Relaxed structures: amorphous Hf82Al10Mg8 oxide

A learned potential made each cell by melting and quenching, and DFT then relaxed it at 0 K.

A cell of the glass, with its volume free (Al4Hf29Mg3O67), relaxed in r2SCAN+rVV10:
103
Lattice="10.6831 0 0 0 10.6831 0 0 0 10.6831" pbc="T T T"
O 3.478 10.031 0.008
O 7.663 2.264 0.346
Hf 5.733 3.218 0.311
O 0.554 3.605 0.277
O 10.509 7.958 0.435
Hf 1.864 8.292 0.353
O 3.704 7.382 0.511
Hf 9.107 3.685 0.68
O 7.242 4.654 0.667
O 4.118 4.528 0.86
Al 8.479 0.907 1.149
O 4.821 1.315 1.097
O 1.865 1.491 1.115
O 7.658 7.287 1.326
O 5.877 9.152 1.264
O 9.197 10.019 1.409
Hf 5.393 7.195 1.586
Mg 2.013 5.22 1.655
O 9.761 1.991 1.778
Hf 3.191 0.175 1.915
Hf 9.545 6.605 1.99
O 2.368 8.999 2.226
O 7.202 0.511 2.342
O 5.789 3.248 2.432
O 9.519 4.506 2.447
Hf 7.638 9.173 2.506
O 0.802 6.5 2.608
Hf 0.865 2.36 2.766
O 3.464 6.292 2.758
O 2.279 3.77 2.898
O 5.904 5.707 2.923
O 9.339 8.21 3.079
Hf 4.294 4.416 3.221
O 4.618 10.668 3.4
O 1.898 0.794 3.543
Hf 5.94 1.584 3.515
O 5.941 8.148 3.579
Hf 2.182 7.472 3.771
O 8.319 6.058 3.914
O 7.756 2.304 4.355
O 10.43 2.752 4.438
Hf 8.764 4.118 4.389
O 4.325 2.642 4.463
O 0.707 8.643 4.453
O 7.98 9.653 4.539
Al 9.66 8.928 4.64
Hf 6.473 6.378 4.724
O 3.252 8.892 4.892
Hf 5.155 9.451 4.972
O 4.535 5.569 5.071
Hf 1.544 10.288 5.245
O 10.139 10.557 5.306
O 6.146 0.504 5.358
O 7.107 4.644 5.642
O 1.703 6.422 5.579
Hf 8.26 0.78 5.689
O 9.48 7.619 5.935
O 9.976 4.715 5.96
O 2.119 3.77 6.119
Al 0 6.295 6.144
O 1.591 1.38 6.201
Hf 3.484 2.248 6.228
O 6.266 8.102 6.257
Hf 0.272 2.856 6.473
Hf 3.246 5.38 6.649
O 3.976 0.263 6.706
O 4.568 3.718 7.035
O 9.381 1.76 7.101
O 6.931 2.165 7.107
O 1.724 9.462 7.083
Hf 8.238 8.327 7.416
O 7.691 10.323 7.417
Mg 5.808 0.504 7.461
Hf 6.544 4.109 7.543
O 7.257 6.266 7.901
O 0.313 6.529 7.892
O 4.232 6.559 7.902
Al 0.873 8.245 8.012
O 10.017 9.051 8.157
Mg 5.602 7.753 8.275
O 0.447 3.211 8.484
O 2.522 4.861 8.586
Hf 3.015 10.136 8.566
O 5.084 9.652 8.691
O 2.584 1.374 8.797
Hf 8.03 1.653 8.852
O 8.108 3.732 8.927
O 2.293 8.156 9.047
O 5.881 1.597 9.345
O 5.513 4.459 9.35
Hf 0.653 5.035 9.363
O 8.124 8.08 9.404
Hf 3.858 5.801 9.842
O 9.757 1.104 9.861
Hf 7.581 6.1 9.932
Hf 1.013 1.691 9.974
O 0.985 10.127 10.062
O 5.743 6.873 10.195
Hf 9.594 9.515 10.162
O 7.654 10.592 10.196
O 9.557 5.589 10.545
Hf 5.595 10.547 10.517
O 1.775 6.092 10.649

A cell of the glass, with its volume free (Al4Hf29Mg2O66), relaxed in r2SCAN+rVV10:
101
Lattice="10.7168 0 0 0 10.7168 0 0 0 10.7168" pbc="T T T"
O 5.129 6.981 0.182
Hf 5.62 9.093 0.329
O 1.406 0.08 0.367
O 10.475 2.064 0.365
Hf 7.073 5.948 0.497
O 7.914 1.939 0.576
O 2.119 7.539 0.571
O 6.289 0.121 0.849
O 5.67 4.459 0.799
O 3.667 9.433 0.821
Hf 1.655 2.394 0.954
O 10.463 6.587 1.112
O 3.677 2.907 1.328
O 0.814 4.233 1.364
O 8.658 4.617 1.527
O 8.976 10.33 1.453
Hf 3.731 7.2 1.722
O 7.99 7.189 1.767
Hf 9.682 8.414 1.767
Al 10.204 5.197 2.202
Hf 2.223 10.02 2.226
Hf 7.346 1.018 2.398
O 5.522 8.312 2.396
O 1.749 1.276 2.584
Hf 4.818 3.941 2.649
O 3.567 5.518 2.625
O 0.652 8.882 2.693
O 6.498 2.758 3.04
O 6.378 5.384 3.188
O 3.053 8.269 3.301
Hf 7.036 7.283 3.555
O 10.707 5.856 3.72
O 3.381 0.029 3.811
O 8.831 8.357 3.812
O 6.332 10.533 3.788
O 8.627 0.909 3.903
Mg 1.384 7.267 3.922
O 3.623 3.18 4.246
O 0.463 2.602 4.265
Hf 4.725 9.298 4.346
O 9.127 3.943 4.449
Hf 2.303 1.634 4.594
Hf 7.251 4.129 4.673
Al 10.076 1.292 4.759
O 0.718 0.199 5.008
O 5.639 7.642 4.969
O 7.914 6.327 5.165
Hf 0.217 4.394 5.271
O 1.982 5.707 5.304
O 0.593 8.271 5.493
O 6.601 2.427 5.585
Hf 7.244 0.468 5.678
Hf 9.288 7.781 5.718
O 5.399 4.755 5.767
Hf 3.445 4.397 5.987
O 3.08 8.699 6.116
Al 1.52 9.794 6.111
O 5.413 10.182 6.101
O 9.168 1.218 6.282
O 1.841 3.068 6.263
O 2.757 0.504 6.434
Mg 6.324 6.395 6.402
O 8.127 9.334 6.409
O 10.496 6.132 6.592
O 10.123 3.667 7.02
O 7.551 4.531 6.982
Hf 1.635 7.151 7.024
O 4.032 2.995 7.444
O 3.236 5.912 7.427
Hf 6.099 3.123 7.493
O 6.731 1.121 7.613
Hf 4.141 9.779 7.603
Al 9.681 2.089 7.678
O 8.564 7.179 7.717
O 5.781 7.628 7.82
O 1.17 9.205 7.785
Hf 2.249 1.798 8.018
Hf 9.171 5.217 7.989
Hf 7.481 8.725 8.373
O 0.336 1.308 8.45
O 5.45 4.818 8.788
O 3.038 0.131 8.917
O 8.459 2.547 8.888
Hf 4.431 6.506 8.932
O 1.057 6.991 8.937
O 3.458 8.291 8.864
O 5.775 9.924 9.128
O 8.502 10.384 9.226
O 5.568 2.348 9.46
O 10.499 4.604 9.53
Hf 6.963 0.992 9.675
O 8.024 5.127 9.731
O 2.454 2.731 9.808
Hf 1.813 9.097 9.786
Hf 4.297 3.661 10.202
O 3.125 5.36 10.181
O 7.269 7.965 10.234
Hf 9.994 0.157 10.532
Hf 1.131 5.823 10.526
O 10.541 8.951 10.554
Hf 9.107 3.485 10.658

A cell of the glass, with its volume free (Al2Hf29Mg4O65), relaxed in r2SCAN+rVV10:
100
Lattice="10.6607 0 0 0 10.6607 0 0 0 10.6607" pbc="T T T"
O 0.652 4.378 0.031
O 7.579 7.566 0.004
Hf 1.496 9.84 0.034
O 10.187 2.207 0.123
Hf 3.673 4.433 0.127
Hf 4.541 9.936 0.209
O 10.215 10.379 0.583
O 3.13 8.623 0.731
O 4.945 5.903 0.762
O 9.854 6.316 0.8
Hf 9.28 8.422 0.851
O 0.699 8.241 1.066
O 5.473 0.696 1.3
O 2.716 2.946 1.352
O 5.292 3.195 1.373
O 2.324 5.658 1.417
O 7.926 2.833 1.508
Hf 0.716 3.065 1.541
O 2.779 0.191 1.648
Hf 8.911 1.041 1.699
O 8.021 9.817 1.718
O 7.441 5.42 1.767
O 5.283 8.727 1.987
Hf 4.017 1.786 2.383
Mg 5.15 6.752 2.446
O 0.029 1.438 2.709
Hf 9.29 5.785 2.675
O 9.104 7.818 2.831
Hf 3.258 9.161 2.83
Hf 6.712 3.7 2.932
Hf 6.453 10.109 2.911
O 0.013 4.224 3.009
Al 2.234 6.019 3.135
O 7.52 1.121 3.331
O 3.461 7.263 3.379
O 0.669 6.656 3.526
O 5.703 5.323 3.669
O 4.523 10.587 3.744
O 1.553 9.388 3.911
O 2.691 1.764 4.02
O 5.098 2.79 3.982
O 8.32 4.317 3.959
O 2.879 4.683 4.097
Hf 10.44 8.237 4.326
O 7.186 9.138 4.523
Hf 0.866 0.594 4.551
O 9.84 10.187 4.657
Al 2.166 3.271 4.841
O 9.014 6.661 5.018
Mg 8.1 0.307 5.129
O 0.654 2.51 5.204
Hf 9.787 3.766 5.213
Mg 4.578 1.348 5.252
Hf 4.703 4.685 5.316
O 8.778 2.085 5.595
Hf 7.174 7.516 5.638
O 5.391 6.645 5.725
O 0.651 5.039 6.05
O 6.433 0.905 6.081
O 3.067 3.393 6.312
O 1.611 0.162 6.445
O 6.065 3.69 6.418
O 0.158 8.098 6.371
O 8.932 4.367 7.001
Hf 9.974 6.303 6.956
O 6.176 8.686 7.002
Hf 7.559 2.518 7.086
O 2.458 7.003 7.107
O 4.055 1.219 7.168
O 4.167 5.211 7.33
O 8.185 7.159 7.386
Hf 1.766 8.899 7.448
Hf 4.53 7.246 7.492
O 3.781 9.197 7.531
Hf 2.149 4.85 7.702
Hf 5.576 10.626 7.681
Mg 4.811 3.32 8.003
O 7.891 10.352 7.962
Hf 2.27 1.5 8.144
O 0.917 3.109 8.081
O 9.1 2.097 8.355
O 6.2 1.844 8.606
O 0.167 5.739 8.684
Hf 7.447 8.442 8.794
O 0.808 0.17 8.905
O 5.902 6.872 8.896
O 3.176 3.15 9.094
Hf 9.373 0.321 9.277
Hf 9.993 3.726 9.257
O 1.48 8.29 9.318
O 9.337 8.87 9.438
O 2.73 5.718 9.505
O 5.857 9.626 9.475
O 3.214 0.26 9.689
O 5.481 4.14 9.712
O 7.988 4.141 9.824
O 7.901 0.913 10.516
Hf 6.717 2.584 10.524
Hf 6.684 5.74 10.468
Hf 1.127 6.494 10.614

A cell of the glass, with its volume free (Al4Hf28Mg2O64), relaxed in r2SCAN+rVV10:
98
Lattice="10.5138 0 0 0 10.5138 0 0 0 10.5138" pbc="T T T"
O 7.798 0.011 0.061
Al 2.35 5.544 0.151
O 5.561 3.982 0.367
O 6.851 6.825 0.439
O 10.075 0.91 0.698
O 3.464 1.576 0.744
O 3.746 6.543 0.823
Hf 7.36 4.675 0.873
O 2.961 4.079 1.036
Al 8.532 7.434 1.158
O 0.435 3.508 1.331
O 9.628 8.851 1.316
Hf 8.056 1.375 1.535
O 9.101 5.754 1.474
O 1.456 6.411 1.563
Hf 4.286 10.419 1.655
O 5.046 8.384 1.86
O 2.52 9.343 1.885
Mg 4.602 4.87 1.968
Hf 0.618 10.051 1.999
O 6.112 0.852 2.242
Hf 2.405 2.595 2.402
O 7.569 3.176 2.382
Hf 0.253 5.187 2.576
O 6.483 5.391 2.601
Hf 2.901 7.477 2.602
O 7.733 7.865 2.716
O 8.964 0.404 2.966
O 0.999 1.231 3
O 3.588 1.033 3.169
O 4.084 3.512 3.43
O 4.142 6.144 3.515
Hf 5.932 7.408 3.607
O 1.559 4.02 3.67
Hf 5.278 1.962 3.792
O 0.307 8.993 3.791
Hf 8.733 9.142 3.974
Hf 7.724 4.35 4.131
O 1.582 6.6 4.053
O 4.103 8.643 4.108
O 9.555 5.346 4.187
Mg 10.057 1.278 4.424
O 9.196 2.973 4.477
O 6.734 8.995 4.726
Hf 2.89 5.092 4.95
O 6.843 6.097 4.914
O 6.343 3.035 5.156
O 4.655 0.99 5.422
O 8.786 0.047 5.558
O 9.162 8.073 5.615
Hf 0.705 7.666 5.661
Hf 10.234 3.998 5.889
Hf 4.208 9.437 5.888
O 1.812 3.772 6.203
O 4.52 5.117 6.228
O 2.245 8.96 6.222
O 0.098 1.807 6.298
O 2.395 6.466 6.386
O 8.246 4.401 6.497
O 5.288 7.801 6.541
O 10.505 5.918 6.585
Hf 7.363 8.729 6.67
Hf 6.456 5.559 6.777
Hf 5.588 2.024 6.98
Al 9.24 0.749 7.123
O 5.863 10.331 7.149
Hf 1.857 2.127 7.478
O 7.878 6.924 7.481
O 7.72 1.655 7.597
O 3.818 2.693 7.649
O 2.74 0.342 7.699
O 6.195 3.833 7.832
Hf 3.75 6.205 7.809
O 0.326 8.165 7.879
O 8.439 9.814 8.06
O 10.1 3.676 8.251
Hf 8.059 3.446 8.405
Hf 1.971 9.199 8.441
Hf 10.018 6.286 8.494
O 10.313 0.889 8.629
O 5.627 6.23 8.687
O 3.421 7.92 8.926
O 6.483 8.487 8.997
Hf 6.434 10.497 9.112
O 5.549 1.753 9.189
O 3.309 4.907 9.201
Al 7.323 6.913 9.192
O 1.881 2.604 9.416
O 8.16 5.278 9.381
O 0.964 5.851 9.605
Hf 4.013 3.023 9.833
O 8.953 7.661 9.805
Hf 9.61 9.703 9.817
Hf 0.03 2.571 10.119
O 1.098 9.579 10.195
O 4.831 9.867 10.271
O 8.4 2.88 10.43
Hf 5.032 7.817 10.368

A cell of the glass, with its volume free (Al4Hf28Mg3O65), relaxed in r2SCAN+rVV10:
100
Lattice="10.5533 0 0 0 10.5533 0 0 0 10.5533" pbc="T T T"
Hf 4.647 9.173 0.126
Hf 10.498 9.287 0.122
O 6.84 1.029 0.199
Hf 2.708 6.454 0.19
Mg 8.491 2.304 0.354
O 3.969 0.492 0.521
O 10.522 2.641 0.595
Hf 10.103 4.596 1.036
O 3.104 8.304 1.1
O 8.673 9.228 1.15
O 0.976 0.155 1.302
O 1.28 5.645 1.433
Hf 7.579 7.442 1.422
O 4.758 2.763 1.549
O 3.725 5.217 1.496
O 6.134 8.931 1.488
O 8.29 3.935 1.556
Al 5.344 4.451 1.654
O 2.225 2.586 1.826
O 6.396 5.889 1.76
O 0.434 8.272 1.864
Hf 7.366 0.032 1.979
O 9.268 6.243 2.014
O 8.84 1.298 2.115
Hf 0.257 1.738 2.501
Hf 2.094 9.365 2.555
Hf 3.775 1.612 2.903
Hf 2.351 4.609 2.929
O 5.788 0.993 3.03
O 0.341 3.725 3.126
O 3.979 9.733 3.183
Hf 7.7 5.103 3.313
O 5.971 3.983 3.351
O 1.904 0.718 3.488
O 7.745 7.407 3.469
Hf 10.27 7.313 3.607
Mg 6.973 2.316 3.991
O 3.547 3.319 3.962
O 3.68 5.87 4.133
O 1.536 8.339 4.171
O 7.502 10.445 4.229
O 8.523 3.442 4.291
O 1.082 5.789 4.376
O 10.235 0.919 4.492
Hf 5.399 10.068 4.561
O 9.178 5.882 4.714
O 3.872 0.93 5.039
O 9.424 8.473 5.045
Hf 10.226 4.19 5.171
O 6.622 5.537 5.193
Hf 4.807 4.489 5.267
O 5.982 8.31 5.387
Hf 1.559 1.018 5.479
Hf 2.544 6.943 5.468
Hf 8.987 10.34 5.645
O 5.979 2.572 5.703
Hf 7.715 7.166 5.658
O 1.235 2.899 5.768
O 3.495 8.541 6.374
O 3.712 3.241 6.543
O 5.654 10.472 6.64
O 3.327 5.563 6.681
O 9.005 3.855 6.785
O 8.217 1.188 6.95
O 0.238 10.534 6.874
Hf 4.394 1.498 7.01
O 1.197 7.644 6.964
O 2.621 0.545 7.169
Hf 7.244 3.102 7.216
O 0.529 4.933 7.172
O 8.956 6.705 7.341
O 7.997 9.217 7.32
Hf 5.283 8.656 7.374
O 5.913 4.52 7.632
O 6.495 7.076 7.627
Hf 2.263 3.965 7.718
Hf 2.064 9.241 7.928
Al 0.033 0.897 8.414
O 5.959 1.748 8.403
O 0.571 2.574 8.43
Al 9.799 3.786 8.384
Hf 0.194 6.619 8.384
Al 8.033 7.761 8.494
Hf 7.468 0.28 8.643
O 3.859 9.342 8.782
O 8.311 2.955 9.035
O 3.353 2.481 9.093
O 2.152 5.336 9.187
Hf 5.958 5.724 9.227
O 6.313 9.256 9.23
O 9.573 8.133 9.309
O 1.216 10.519 9.359
O 9.287 0.361 9.52
O 9.981 5.074 9.622
O 1.446 7.9 9.619
O 4.538 6.983 9.848
O 7.495 6.781 9.972
Hf 5.021 2.153 10.261
O 5.718 4.117 10.382
Mg 1.914 1.641 10.53

A cell of the glass, with its volume free (Al4Hf29Mg2O66), relaxed in r2SCAN+rVV10:
101
Lattice="10.5631 0 0 0 10.5631 0 0 0 10.5631" pbc="T T T"
O 2.312 4.688 0.04
O 6.655 7.758 0.123
O 8.26 9.818 0.118
Al 10.056 9.847 0.054
O 1.612 1.894 0.338
O 4.583 3.44 0.333
O 10.314 4.907 0.432
O 7.283 2.354 0.49
O 4.276 6.738 0.461
Hf 5.171 1.509 0.608
Al 2.555 6.398 0.592
Hf 4.772 8.782 0.638
Hf 8.357 4.091 0.87
O 9.397 7.795 0.939
O 6.481 5.116 1.241
O 6.044 10.286 1.153
Hf 1.935 0.145 1.539
O 9.807 2.718 1.545
Hf 1.163 3.506 1.616
O 10.43 10.321 1.774
O 3.603 1.189 1.858
O 3.227 9.037 1.897
Hf 7.596 8.968 1.852
O 1.755 6.602 2.105
Hf 5.008 4.283 2.272
Hf 10.105 6.512 2.378
O 5.712 2.427 2.478
O 8.716 5.049 2.619
O 5.647 8.235 2.648
O 3.064 3.645 2.719
O 1.235 1.819 2.899
Hf 9.773 1.221 3.014
O 7.956 0.01 3.054
O 8.095 7.5 3.121
O 0.59 4.713 3.211
O 8.255 2.567 3.575
O 4.403 5.778 3.586
Hf 3.348 1.821 3.82
O 2.344 10.419 3.848
O 4.924 0.289 3.868
O 6.472 4.75 3.949
Hf 3.997 9.128 3.871
Hf 6.656 1.322 3.963
Hf 2.15 5.895 4.028
Hf 6.474 6.877 4.11
O 0.171 7.327 4.057
Hf 8.493 4.291 4.606
O 10.263 0.288 4.76
O 3.048 7.548 4.816
O 5.115 2.491 4.915
O 5.738 8.486 5.228
O 3.013 4.417 5.268
O 8.276 6.228 5.356
Hf 5.022 4.419 5.473
O 2.175 1.941 5.628
O 7.809 1.272 5.733
O 10.035 3.539 5.705
O 0.928 5.728 5.796
Hf 1.482 10.543 5.813
Hf 9.996 7.25 5.934
O 8.598 8.955 5.922
O 3.431 9.682 6.064
Al 9.145 0.079 6.215
O 5.454 6.229 6.238
O 7.167 3.957 6.251
Hf 1.417 3.828 6.358
Hf 4.027 7.738 6.631
O 0.63 8.776 6.559
O 5.567 0.409 6.705
Hf 6.801 9.188 6.927
O 10.479 0.901 7.156
Hf 6.49 2.158 7.178
Mg 9.471 2.615 7.272
O 4.909 3.463 7.333
Mg 6.853 5.582 7.617
O 7.924 0.001 7.868
O 2.65 7.366 7.859
O 7.391 7.517 7.936
O 2.348 4.751 7.982
O 2.071 10.396 7.961
Hf 4.132 0.181 8.112
O 10.113 6.494 8.088
O 5.054 8.837 8.079
O 0.429 3.279 8.326
O 7.994 2.648 8.424
O 3.127 2.037 8.645
Hf 1.232 8.546 8.566
Hf 1.141 1.381 9.019
Hf 3.881 3.952 9.048
O 5.358 5.39 8.969
O 5.759 1.323 9.095
O 9.888 8.863 9.07
Hf 0.724 5.255 9.198
Hf 8.531 7.462 9.565
Hf 7.899 1.013 9.674
O 9.877 0.98 9.838
O 7.946 5.512 9.815
O 1.396 7.048 10.016
O 3.991 10.314 10.151
O 1.296 9.869 10.283
Al 6.003 6.088 10.427
